Relaxed structures: amorphous Co53Fe36Nb11

A learned potential made each cell by melting and quenching, and DFT then relaxed it at 0 K.

A cell of the glass, with its volume free (Co53Fe36Nb11), relaxed in r2SCAN:
100
Lattice="10.6576 0 0 0 10.6576 0 0 0 10.6576" pbc="T T T"
Co 8.175 0.742 0.059
Fe 9.92 2.437 0.209
Fe 1.544 3.433 0.196
Co 8.424 7.327 0.257
Fe 8.161 4.252 0.441
Co 10.28 5.425 0.358
Co 4.218 7.94 0.609
Co 10.637 8.148 0.619
Co 0.06 0.19 0.755
Co 2.621 1.223 0.867
Fe 2.142 9.503 0.866
Fe 1.932 6.981 1.125
Co 6.578 2.542 1.334
Co 3.966 3.548 1.332
Co 4.481 10.104 1.321
Co 8.808 9.6 1.568
Fe 6.032 4.956 1.696
Co 6.705 0.173 1.914
Fe 1.879 4.747 2.063
Co 8.281 5.967 2.108
Co 8.776 1.527 2.156
Fe 4.15 6.224 2.189
Fe 4.616 1.502 2.311
Co 9.975 4.001 2.254
Fe 0.679 2.114 2.355
Nb 6.416 8.01 2.436
Co 10.616 6.275 2.574
Fe 3.353 8.576 2.81
Fe 0.742 8.654 2.846
Co 7.734 3.788 2.928
Fe 2.348 0.139 3.061
Co 9.085 7.944 3.185
Co 2.717 2.721 3.252
Co 10.467 0.097 3.393
Co 5.273 3.545 3.515
Co 2.067 6.663 3.525
Co 5.181 10.091 3.646
Fe 6.591 1.692 3.925
Fe 3.491 4.822 4.009
Co 6.378 5.912 3.97
Nb 7.985 10.269 4.062
Nb 9.359 2.394 4.414
Fe 8.921 5.455 4.427
Fe 4.414 7.275 4.473
Nb 0.808 4.268 4.568
Fe 3.918 1.37 4.678
Fe 1.342 1.392 4.975
Co 0.164 6.828 5.014
Fe 2.007 8.531 5.085
Fe 10.307 9.17 5.141
Fe 7.089 3.85 5.157
Co 8.358 7.787 5.405
Co 6.208 8.644 5.386
Co 3.877 9.72 5.535
Co 2.568 6.229 5.763
Co 5.836 0.397 5.912
Fe 4.892 5.114 5.949
Co 9.821 0.625 5.975
Co 5.245 2.693 5.962
Co 2.813 3.404 5.959
Fe 7.168 5.964 6.408
Co 7.613 1.779 6.536
Fe 7.859 9.99 6.586
Co 1.217 10.302 6.718
Nb 9.181 3.856 6.793
Co 4.861 7.411 6.756
Co 0.73 2.483 6.986
Co 9.483 6.39 6.982
Co 0.923 5.14 7.068
Co 1.034 7.591 7.301
Nb 3.184 1.157 7.393
Co 6.679 3.837 7.538
Fe 3.047 8.809 7.519
Fe 9.758 8.96 7.466
Co 5.323 9.721 7.76
Fe 4.298 3.802 7.936
Fe 3.196 6.106 7.932
Co 5.597 1.722 8.164
Nb 7.378 7.883 8.165
Nb 9.7 1.062 8.414
Co 5.682 5.752 8.391
Co 2.101 3.721 8.482
Co 7.233 0.162 8.624
Fe 8.1 5.327 8.925
Fe 10.352 3.955 9.042
Co 4.785 7.777 9.079
Fe 7.786 2.612 9.229
Fe 10.071 7.128 9.15
Nb 1.001 9.727 9.16
Co 1.406 1.556 9.375
Co 1.322 5.797 9.451
Co 2.432 7.827 9.615
Fe 3.801 10.163 9.645
Co 3.715 2.432 9.809
Co 9.132 9.43 9.76
Fe 5.851 3.8 10.01
Nb 3.763 5.368 10.343
Fe 5.566 1.131 10.462
Nb 6.544 9.216 10.533
Co 6.291 6.448 10.613

A cell of the glass, with its volume free (Co53Fe36Nb11), relaxed in r2SCAN:
100
Lattice="10.6566 0 0 0 10.6566 0 0 0 10.6566" pbc="T T T"
Fe 8.873 4.715 0.137
Fe 5.333 0.133 0.193
Co 9.949 2.031 0.2
Co 4.933 7.869 0.244
Co 1.143 8.098 0.311
Fe 3.07 9.3 0.272
Fe 6.621 3.704 0.436
Fe 0.804 10.646 0.446
Fe 1.696 2.272 0.606
Fe 0.485 5.935 0.872
Nb 7.302 9.279 1.06
Nb 4.307 2.664 1.179
Co 2.54 4.51 1.202
Co 9.931 9.088 1.395
Co 0.17 3.653 1.561
Fe 4.943 5.516 1.644
Co 8.66 7.004 1.626
Co 8.879 0.474 1.678
Co 2.884 0.53 1.871
Co 6.482 1.171 2.047
Fe 8.5 2.93 1.979
Fe 4.704 9.53 2.088
Fe 7.293 5.195 2.21
Nb 2.918 7.182 2.314
Co 1.651 9.378 2.424
Co 0.301 1.217 2.486
Fe 6.102 7.479 2.587
Co 9.573 5.113 2.796
Fe 0.169 7.361 2.781
Fe 2.132 2.624 3.04
Co 6.093 3.324 2.988
Fe 1.206 5.025 3.182
Fe 4.432 1.161 3.503
Co 8.251 8.686 3.475
Fe 6.418 10.136 3.639
Nb 3.861 4.318 3.688
Fe 8.368 1.331 3.797
Fe 10.312 2.981 3.932
Nb 10.281 9.793 3.909
Co 8.273 6.491 4.063
Co 3.934 9.298 4.214
Co 7.968 3.883 4.287
Co 6.125 5.609 4.292
Fe 2.04 0.495 4.387
Co 4.231 6.883 4.37
Co 1.843 8.523 4.69
Co 6.278 1.766 4.781
Co 1.961 6.254 4.89
Co 6.099 8.197 4.928
Fe 10.433 7.191 5.141
Co 1.596 3.645 5.187
Co 10.234 1.145 5.316
Fe 9.984 4.851 5.403
Fe 3.711 2.297 5.59
Co 5.873 3.8 5.742
Fe 5.04 10.472 5.934
Nb 7.883 10.451 5.876
Fe 8.211 7.803 6.004
Co 3.568 5.068 6.069
Co 7.821 5.343 6.205
Fe 8.269 2.675 6.326
Fe 0.077 9.498 6.383
Co 2.733 9.93 6.474
Co 5.653 6.167 6.612
Fe 3.992 7.89 6.558
Co 1.416 1.169 6.656
Co 1.643 7.62 6.932
Co 1.044 5.334 6.951
Co 5.86 1.745 7.132
Co 10.564 3.044 7.057
Co 6.328 8.63 7.183
Co 2.254 3.344 7.423
Co 10.007 7.239 7.43
Co 9.74 0.689 7.632
Fe 3.457 1.329 7.847
Fe 4.589 3.777 7.76
Fe 9.423 4.993 8.006
Co 8.721 9.145 7.972
Co 7.61 6.777 8.231
Fe 3.066 5.694 8.261
Fe 7.192 0.4 8.532
Nb 6.98 4.241 8.459
Nb 4.599 9.787 8.619
Nb 1.092 9.732 8.706
Co 8.979 2.566 8.815
Co 5.176 6.892 8.754
Co 2.931 8.031 8.883
Co 0.951 1.678 9.011
Co 0.906 6.684 9.078
Fe 5.315 2.085 9.438
Co 6.838 8.761 9.45
Co 3.107 3.227 9.568
Nb 0.744 4.22 9.559
Fe 9.309 10.536 9.886
Nb 9.345 7.592 9.985
Co 3.101 0.821 10.075
Co 4.77 4.8 10.061
Co 2.967 6.374 10.541
Co 7.562 1.587 10.565
Fe 6.836 6.381 10.627

A cell of the glass, with its volume free (Co53Fe36Nb11), relaxed in r2SCAN:
100
Lattice="10.6628 0 0 0 10.6628 0 0 0 10.6628" pbc="T T T"
Fe 7.871 8.986 0.028
Co 7.051 4.705 0.073
Fe 10.053 10.21 0.141
Co 7.817 0.739 0.379
Fe 2.697 7.685 0.369
Nb 5.558 2.146 0.505
Nb 4.739 5.413 0.646
Co 0.654 3.719 0.795
Co 6.005 7.662 0.827
Fe 10.456 7.88 0.975
Co 1.736 9.885 1.096
Co 5.835 10.181 1.083
Fe 8.329 3.101 1.222
Co 9.369 5.274 1.186
Co 3.363 3.421 1.437
Co 2.349 5.659 1.453
Co 3.546 0.93 1.645
Co 9.753 1.265 1.724
Co 8.092 7.187 1.908
Fe 3.895 9.217 1.881
Fe 1.387 1.777 2.184
Co 7.054 1.349 2.54
Co 0.393 5.794 2.513
Co 4.152 7.048 2.49
Nb 8.216 9.647 2.52
Fe 6.16 3.581 2.551
Co 1.738 7.989 2.613
Co 6.325 5.974 2.706
Fe 0.146 9.763 2.716
Co 10.266 3.388 3.041
Co 1.89 4.019 3.123
Co 4.237 4.76 3.201
Fe 5.147 0.153 3.322
Fe 5.962 8.427 3.287
Co 3.719 2.325 3.531
Fe 8.644 5.08 3.473
Fe 9.867 7.458 3.453
Fe 2.509 6.216 3.931
Nb 2.327 10.54 3.892
Fe 10.037 1.014 4.022
Co 8.094 2.771 3.974
Co 7.621 7.079 4.424
Fe 3.548 8.451 4.401
Fe 1.469 2.293 4.583
Co 7.384 0.383 4.72
Co 5.602 2.027 4.804
Fe 9.479 9.427 4.763
Co 5.023 6.732 4.904
Nb 6.248 4.601 5.015
Fe 0.982 8.213 5
Nb 0.499 5.184 5.12
Co 9.957 2.973 5.461
Nb 3.348 4.124 5.49
Fe 4.917 10.014 5.563
Co 9.485 7.018 5.827
Co 8.508 4.834 5.909
Co 0.956 0.366 6.074
Fe 3.558 1.362 6.14
Nb 7.331 8.954 6.09
Co 2.81 6.781 6.154
Fe 9.2 0.673 6.283
Fe 7.62 2.582 6.339
Co 2.499 9.196 6.618
Co 6.799 6.571 6.677
Fe 1.165 2.79 6.842
Fe 6.316 0.686 7.033
Fe 5.438 3.063 7.035
Fe 10.167 9.16 7.043
Co 4.812 7.894 7.086
Co 4.64 5.405 7.311
Fe 0.727 7.178 7.375
Co 10.241 4.832 7.522
Co 1.915 5.14 7.598
Co 9.38 2.702 7.844
Co 7.212 4.533 7.939
Co 4.308 10.01 7.883
Fe 3.225 3.298 8.004
Fe 8.778 6.63 8.024
Co 2.432 0.936 8.197
Fe 0.156 0.709 8.349
Nb 8.385 0.047 8.608
Fe 3.155 6.982 8.613
Co 7.006 8.438 8.554
Co 4.751 1.589 8.662
Fe 0.86 3.231 9.147
Fe 6.003 6.4 9.063
Fe 7.293 2.486 9.191
Co 9.747 8.447 9.241
Nb 1.555 9.183 9.166
Co 5.128 3.995 9.279
Co 6.07 10.586 9.472
Co 9.204 4.306 9.681
Nb 0.483 6.11 9.823
Co 4.702 8.474 9.751
Co 2.716 4.818 9.909
Co 9.651 1.988 10.124
Co 3.036 2.416 10.156
Fe 3.662 10.619 10.247
Co 8.238 6.689 10.27
Co 1.221 1.103 10.524

A cell of the glass, with its volume free (Co53Fe36Nb11), relaxed in r2SCAN:
100
Lattice="10.6578 0 0 0 10.6578 0 0 0 10.6578" pbc="T T T"
Co 1.907 0.007 0.094
Co 5.524 5.095 0.051
Fe 2.894 6.023 0.07
Co 0.746 7.091 0.07
Co 4.816 7.556 0.123
Co 10.03 3.222 0.224
Co 6.812 8.63 0.271
Fe 8.684 9.941 0.476
Co 10.287 0.879 0.777
Co 1.489 2.212 0.936
Co 6.316 0.302 0.998
Nb 3.704 3.652 0.989
Fe 0.309 9.128 1.103
Fe 9.721 5.582 1.293
Fe 3.893 0.933 1.418
Co 7.875 3.868 1.436
Co 1.235 4.646 1.351
Co 6.88 6.565 1.402
Nb 2.886 8.795 1.478
Co 6.068 2.548 1.604
Co 8.276 1.295 2.126
Fe 4.311 6.562 2.231
Fe 5.249 9.067 2.229
Fe 1.425 6.922 2.386
Nb 9.062 7.743 2.438
Co 1.412 0.363 2.483
Co 10.007 3.583 2.578
Co 7.403 9.636 2.747
Fe 5.863 4.772 2.755
Fe 9.785 10.158 2.954
Fe 2.068 2.555 3.145
Co 2.817 4.91 3.1
Co 8.242 5.408 3.225
Fe 5.883 0.886 3.33
Fe 4.386 2.874 3.39
Fe 3.559 0.044 3.63
Co 10.599 5.661 3.631
Fe 10.298 1.712 3.786
Fe 6.484 7.319 3.78
Fe 1.648 9.113 3.804
Nb 7.646 3.005 3.973
Fe 3.779 8.099 4.341
Co 8.142 0.516 4.521
Fe 4.54 5.705 4.612
Co 2.046 6.561 4.643
Co 10.639 7.901 4.566
Co 0.834 3.834 4.695
Fe 8.425 8.937 4.848
Nb 5.705 9.677 5.14
Co 0.1 10.398 5.101
Co 9.324 4.293 5.234
Co 6.956 5.478 5.24
Co 8.886 6.675 5.161
Co 1.569 1.649 5.347
Fe 5.518 3.603 5.279
Co 4.199 1.557 5.43
Co 6.517 1.497 5.873
Nb 3.055 3.986 5.896
Fe 2.836 10.356 5.95
Co 0.386 5.957 6.231
Co 5.354 7.372 6.154
Nb 9.269 1.761 6.406
Co 7.457 3.555 6.691
Fe 3.24 6.414 6.674
Nb 1.403 8.351 6.715
Fe 7.504 7.717 6.829
Fe 9.67 9.298 6.953
Fe 7.493 10.289 7.051
Fe 0.693 0.461 7.266
Nb 0.581 3.639 7.311
Fe 5.676 5.291 7.264
Fe 3.84 8.685 7.41
Fe 2.677 1.963 7.517
Co 5.074 2.852 7.5
Nb 8.693 5.492 7.597
Nb 4.88 0.414 7.725
Co 7.224 1.751 8.157
Co 1.798 5.923 8.425
Co 10.425 7.301 8.425
Co 5.938 8.68 8.389
Co 2.447 10.366 8.519
Co 9.147 3.154 8.688
Co 4.387 6.69 8.699
Fe 3.855 4.331 8.822
Co 9.203 0.52 8.898
Co 8.344 8.752 8.852
Co 6.665 3.932 8.967
Co 0.651 1.628 9.288
Fe 6.831 6.683 9.318
Co 0.195 9.53 9.352
Co 2.513 8.218 9.493
Co 6.878 10.578 9.493
Fe 10.531 5.194 9.609
Co 3.23 1.707 9.745
Fe 1.749 3.677 9.744
Fe 5.492 2.1 10.012
Fe 4.463 9.92 10.142
Co 8.241 4.984 10.204
Co 7.956 1.968 10.511
Co 9.047 7.345 10.468
